Relaxed crystal structures

Ti6CuGa (P4/mmm), relaxed in r2SCAN:
{"group": "P4/mmm", "cell": {"a": 2.877, "c": 31.095}, "sites": [["Ti", "1a", 0, 0, 0], ["Ti", "1b", 0, 0, 0.5], ["Ti", "2g", 0, 0, 0.1233], ["Ti", "2g", 0, 0, 0.2573], ["Ti", "2h", 0.5, 0.5, 0.1895], ["Ti", "2h", 0.5, 0.5, 0.3215], ["Ti", "2h", 0.5, 0.5, 0.4349], ["Cu", "2g", 0, 0, 0.378], ["Ga", "2h", 0.5, 0.5, 0.061]]}

Ti6CuGa (P-6m2), relaxed in r2SCAN:
{"group": "P-6m2", "cell": {"a": 5.654, "c": 4.623}, "sites": [["Ga", "1c", "1/3", "2/3", 0], ["Cu", "1f", "2/3", "1/3", 0.5], ["Ti", "3j", 0.8289, 0.1711, 0], ["Ti", "3k", 0.1719, 0.8281, 0.5]]}

Ti6CuGa (Pm-3), relaxed in r2SCAN:
{"group": "Pm-3", "cell": {"a": 5.01}, "sites": [["Cu", "1a", 0, 0, 0], ["Ga", "1b", 0.5, 0.5, 0.5], ["Ti", "6f", 0.2459, 0, 0.5]]}

Ti6CuGa (P3m1), relaxed in r2SCAN:
{"group": "P3m1", "cell": {"a": 9.001, "c": 5.521}, "sites": [["Ti", "1b", "1/3", "2/3", 0.025], ["Ti", "1b", "1/3", "2/3", 0.5164], ["Ga", "3d", 0.8191, 0.1809, 0.0764], ["Ti", "3d", 0.8403, 0.1597, 0.5778], ["Ti", "1c", "2/3", "1/3", 0.8119], ["Ti", "1c", "2/3", "1/3", 0.3368], ["Ti", "3d", 0.1616, 0.8384, 1.1045], ["Cu", "3d", 0.1709, 0.8291, 0.6005], ["Ti", "1a", 0, 0, 0.3489], ["Ti", "1a", 0, 0, 0.8448], ["Ti", "3d", 0.4943, 0.5057, 0.3173], ["Ti", "3d", 0.4968, 0.5032, 0.823]]}

Ti6CuGa (P4/mmm), relaxed in r2SCAN:
{"group": "P4/mmm", "cell": {"a": 3.992, "c": 7.977}, "sites": [["Cu", "1a", 0, 0, 0], ["Ga", "1b", 0, 0, 0.5], ["Ti", "1c", 0.5, 0.5, 0], ["Ti", "1d", 0.5, 0.5, 0.5], ["Ti", "4i", 0, 0.5, 0.2471]]}

Ti6CuGa (P4/mmm), relaxed in r2SCAN:
{"group": "P4/mmm", "cell": {"a": 4.494, "c": 6.392}, "sites": [["Cu", "1a", 0, 0, 0], ["Ti", "1b", 0, 0, 0.5], ["Ti", "1c", 0.5, 0.5, 0], ["Ga", "1d", 0.5, 0.5, 0.5], ["Ti", "4i", 0, 0.5, 0.2451]]}

Ti6CuGa (F4132), relaxed in r2SCAN:
{"group": "F4_132", "cell": {"a": 10.02}, "sites": [["Cu", "8a", 0, 0, 0], ["Ga", "8b", 0.5, 0.5, 0.5], ["Ti", "48g", 0.125, 0.0025, 0.2475]]}

Ti6CuGa (Pmna), relaxed in r2SCAN:
{"group": "Pmna", "cell": {"a": 5.01, "b": 7.105, "c": 7.067}, "sites": [["Cu", "2a", 0, 0, 0], ["Ga", "2c", 0.5, 0.5, 0], ["Ti", "4h", 0, 0.8786, 0.3726], ["Ti", "4h", 0, 0.3715, 0.8772], ["Ti", "4g", 0.25, 0.2453, 0.25]]}

Ti6CuGa (P-4m2), relaxed in r2SCAN:
{"group": "P-4m2", "cell": {"a": 5.018, "c": 50.124}, "sites": [["Cu", "2g", 0, 0.5, 0.0739], ["Cu", "2g", 0, 0.5, 0.1724], ["Cu", "2g", 0, 0.5, 0.7782], ["Cu", "2g", 0, 0.5, 0.8768], ["Cu", "2g", 0, 0.5, 0.9753], ["Ga", "2g", 0, 0.5, 0.272], ["Ga", "2g", 0, 0.5, 0.3731], ["Ga", "2g", 0, 0.5, 0.4745], ["Ga", "2g", 0, 0.5, 0.5762], ["Ga", "2g", 0, 0.5, 0.6778], ["Ti", "4k", 0.2506, 0.5, 0.0246], ["Ti", "4k", 0.2503, 0.5, 0.1232], ["Ti", "4k", 0.2528, 0.5, 0.2215], ["Ti", "4k", 0.2509, 0.5, 0.3223], ["Ti", "4k", 0.2501, 0.5, 0.4239], ["Ti", "4k", 0.2499, 0.5, 0.5254], ["Ti", "4k", 0.2502, 0.5, 0.627], ["Ti", "4k", 0.2487, 0.5, 0.7287], ["Ti", "4k", 0.2501, 0.5, 0.8276], ["Ti", "4k", 0.2507, 0.5, 0.9261], ["Ti", "1a", 0, 0, 0], ["Ti", "1d", 0, 0, 0.5], ["Ti", "2e", 0, 0, 0.0493], ["Ti", "2e", 0, 0, 0.0985], ["Ti", "2e", 0, 0, 0.1478], ["Ti", "2e", 0, 0, 0.1971], ["Ti", "2e", 0, 0, 0.2463], ["Ti", "2e", 0, 0, 0.2969], ["Ti", "2e", 0, 0, 0.3475], ["Ti", "2e", 0, 0, 0.3984], ["Ti", "2e", 0, 0, 0.4491]]}

Ti6CuGa (P4/mmm), relaxed in r2SCAN:
{"group": "P4/mmm", "cell": {"a": 4.07, "c": 77.18}, "sites": [["Cu", "2f", 0, 0.5, 0], ["Ti", "2g", 0, 0, 0.0228], ["Ti", "2h", 0.5, 0.5, 0.0228], ["Ti", "4i", 0, 0.5, 0.0478], ["Cu", "2g", 0, 0, 0.0706], ["Cu", "2h", 0.5, 0.5, 0.0706], ["Ti", "4i", 0, 0.5, 0.0934], ["Ti", "2g", 0, 0, 0.1184], ["Ti", "2h", 0.5, 0.5, 0.1184], ["Cu", "4i", 0, 0.5, 0.1412], ["Ti", "2g", 0, 0, 0.1641], ["Ti", "2h", 0.5, 0.5, 0.164], ["Ti", "4i", 0, 0.5, 0.19], ["Ti", "2g", 0, 0, 0.217], ["Ti", "2h", 0.5, 0.5, 0.2175], ["Ti", "4i", 0, 0.5, 0.244], ["Ga", "2g", 0, 0, 0.2697], ["Ti", "2h", 0.5, 0.5, 0.2705], ["Ti", "4i", 0, 0.5, 0.2956], ["Ga", "2g", 0, 0, 0.3211], ["Ti", "2h", 0.5, 0.5, 0.3212], ["Ti", "4i", 0, 0.5, 0.3467], ["Ga", "2g", 0, 0, 0.3722], ["Ti", "2h", 0.5, 0.5, 0.3722], ["Ti", "4i", 0, 0.5, 0.3978], ["Ga", "2g", 0, 0, 0.4233], ["Ti", "2h", 0.5, 0.5, 0.4233], ["Ti", "4i", 0, 0.5, 0.4489], ["Ga", "2g", 0, 0, 0.4744], ["Ti", "2h", 0.5, 0.5, 0.4744], ["Ti", "2e", 0, 0.5, 0.5]]}

Ti6CuGa (P4/mmm), relaxed in r2SCAN:
{"group": "P4/mmm", "cell": {"a": 4.07, "c": 15.493}, "sites": [["Cu", "2f", 0, 0.5, 0], ["Ti", "2g", 0, 0, 0.1123], ["Ti", "2h", 0.5, 0.5, 0.114], ["Ti", "4i", 0, 0.5, 0.2403], ["Ga", "2g", 0, 0, 0.3709], ["Ti", "2h", 0.5, 0.5, 0.3746], ["Ti", "2e", 0, 0.5, 0.5]]}

Ti6CuGa (I4/mmm), relaxed in r2SCAN:
{"group": "I4/mmm", "cell": {"a": 4.018, "c": 31.836}, "sites": [["Cu", "4c", 0, 0.5, 0], ["Ti", "4e", 0, 0, 0.0558], ["Ti", "4e", 0, 0, 0.4435], ["Ti", "8g", 0, 0.5, 0.1187], ["Ga", "4e", 0, 0, 0.1854], ["Ti", "4e", 0, 0, 0.315], ["Ti", "4d", 0, 0.5, 0.25]]}

Ti6CuGa (Pmm2), relaxed in r2SCAN:
{"group": "Pmm2", "cell": {"a": 4.63, "b": 5.67, "c": 9.819}, "sites": [["Ti", "1a", 0, 0, 0], ["Ti", "1a", 0, 0, 0.4962], ["Ti", "1b", 0, 0.5, 0.5113], ["Ti", "1d", 0.5, 0.5, 0.844], ["Ti", "2g", 0, 0.2415, 0.7578], ["Ti", "2g", 0, 0.2503, 0.2592], ["Ti", "2h", 0.5, 0.244, 0.5802], ["Ti", "2h", 0.5, 0.2502, 0.0928], ["Cu", "1c", 0.5, 0, 0.3395], ["Cu", "1d", 0.5, 0.5, 0.3444], ["Ga", "1b", 0, 0.5, 0.0096], ["Ga", "1c", 0.5, 0, 0.8393]]}

Ti6CuGa (I4/mmm), relaxed in r2SCAN:
{"group": "I4/mmm", "cell": {"a": 4.064, "c": 93.273}, "sites": [["Ti", "4c", 0, 0.5, 0], ["Ti", "4e", 0, 0, 0.0213], ["Ti", "4e", 0, 0, 0.0634], ["Ti", "4e", 0, 0, 0.1068], ["Ti", "4e", 0, 0, 0.1446], ["Ti", "4e", 0, 0, 0.2312], ["Ti", "4e", 0, 0, 0.269], ["Ti", "4e", 0, 0, 0.3121], ["Ti", "4e", 0, 0, 0.3552], ["Ti", "4e", 0, 0, 0.3929], ["Ti", "8g", 0, 0.5, 0.0425], ["Ti", "8g", 0, 0.5, 0.0858], ["Ti", "8g", 0, 0.5, 0.1658], ["Ti", "8g", 0, 0.5, 0.21], ["Cu", "4d", 0, 0.5, 0.25], ["Cu", "8g", 0, 0.5, 0.1258], ["Ga", "4e", 0, 0, 0.1879], ["Ga", "4e", 0, 0, 0.436], ["Ga", "4e", 0, 0, 0.4787]]}
